Relaxed crystal structures

AgSCN (P63mc), relaxed in r2SCAN:
{"group": "P6_3mc", "cell": {"a": 4.25, "c": 11.613}, "sites": [["Ag", "2b", "1/3", "2/3", 0], ["C", "2b", "1/3", "2/3", 0.2893], ["N", "2b", "1/3", "2/3", 0.1891], ["S", "2b", "1/3", "2/3", 0.4319]]}

Ca(SCN)2 (P-4m2), relaxed in r2SCAN:
{"group": "P-4m2", "cell": {"a": 4.729, "c": 5.773}, "sites": [["Ca", "1a", 0, 0, 0], ["N", "2g", 0, 0.5, 0.1579], ["C", "2g", 0, 0.5, 0.3635], ["S", "2g", 0, 0.5, 0.6421]]}

Pb(SCN)2 (P-4m2), relaxed in r2SCAN:
{"group": "P-4m2", "cell": {"a": 4.935, "c": 5.855}, "sites": [["Pb", "1a", 0, 0, 0], ["N", "2g", 0, 0.5, 0.1717], ["C", "2g", 0, 0.5, 0.3745], ["S", "2g", 0, 0.5, 0.6496]]}

Ca(SCN)2 (Immm), relaxed in r2SCAN:
{"group": "Immm", "cell": {"a": 3.902, "b": 5.898, "c": 11.584}, "sites": [["Ca", "2a", 0, 0, 0], ["N", "4j", 0.5, 0, 0.1303], ["C", "4j", 0.5, 0, 0.2325], ["S", "4j", 0.5, 0, 0.3714]]}

Mg(SCN)2 (Pm), relaxed in r2SCAN:
{"group": "Pm", "cell": {"a": 6.181, "b": 3.711, "c": 5.569, "beta": 108.07}, "sites": [["Mg", "1a", 0, 0, 0], ["N", "1b", 0.9802, 0.5, 0.2], ["C", "1b", 0.0635, 0.5, 0.4238], ["S", "1b", 0.2014, 0.5, 0.7195], ["S", "1a", 0.4589, 0, 0.186], ["C", "1a", 0.6013, 0, 0.4848], ["N", "1a", 0.7247, 0, 0.6926]]}

Ca(SCN)2 (Pm), relaxed in r2SCAN:
{"group": "Pm", "cell": {"a": 5.836, "b": 4.115, "c": 5.634, "beta": 98.34}, "sites": [["Ca", "1a", 0, 0, 0], ["N", "1b", 1.0367, 0.5, 0.2504], ["C", "1b", 0.1179, 0.5, 0.455], ["S", "1b", 0.2448, 0.5, 0.7304], ["S", "1a", 0.5408, 0, 0.1562], ["C", "1a", 0.6576, 0, 0.4377], ["N", "1a", 0.7546, 0, 0.6347]]}

Cd(SCN)2 (Pm), relaxed in r2SCAN:
{"group": "Pm", "cell": {"a": 6.679, "b": 3.844, "c": 5.749, "beta": 103.98}, "sites": [["Cd", "1b", 0, 0.5, 0], ["N", "1b", 0.0979, 0.5, 0.3829], ["C", "1b", 0.2001, 0.5, 0.579], ["S", "1b", 0.3384, 0.5, 0.8549], ["S", "1a", 0.6029, 0, 0.3763], ["C", "1a", 0.7466, 0, 0.6377], ["N", "1a", 0.8571, 0, 0.8382]]}

Cd(SCN)2 (C2/m), relaxed in r2SCAN:
{"group": "C2/m", "cell": {"a": 10.382, "b": 3.695, "c": 6.761, "beta": 87.11}, "sites": [["Cd", "2a", 0, 0, 0], ["S", "4i", 0.1305, 0, 0.3283], ["C", "4i", 0.2702, 0, 0.2123], ["N", "4i", 0.3728, 0, 0.1275]]}

Pb(SCN)2 (Pm), relaxed in r2SCAN:
{"group": "Pm", "cell": {"a": 6.039, "b": 4.419, "c": 5.717, "beta": 96.08}, "sites": [["Pb", "1a", 0, 0, 0], ["N", "1b", 0.0346, 0.5, 0.2728], ["C", "1b", 0.1185, 0.5, 0.4688], ["S", "1b", 0.2422, 0.5, 0.7356], ["S", "1a", 0.5615, 0, 0.1676], ["C", "1a", 0.6689, 0, 0.442], ["N", "1a", 0.7511, 0, 0.6369]]}
